Relaxed crystal structures

Co2Ge3Se3 (R-3), no spin, relaxed in r2SCAN+rVV10:
{"group": "R-3", "cell": {"a": 11.676, "c": 14.333}, "sites": [["Co", "6c", 0, 0, 0.2499], ["Co", "18f", 0.3324, 0.1664, 0.4148], ["Ge", "18f", 0.8369, 0.0039, 0.1603], ["Ge", "18f", 0.0574, 0.7865, 0.4434], ["Se", "18f", 0.0656, 0.7863, 0.934], ["Se", "18f", 0.8382, 0.0185, 0.6657]]}

Ge2TeSe (Pm), relaxed in r2SCANh:
{"group": "Pm", "cell": {"a": 4.744, "b": 3.959, "c": 6.292, "beta": 108.97}, "sites": [["Ge", "1a", 0, 0, 0], ["Ge", "1b", 0.2614, 0.5, 0.55], ["Te", "1a", 0.6618, 0, 0.5553], ["Se", "1b", 0.3375, 0.5, -0.0352]]}
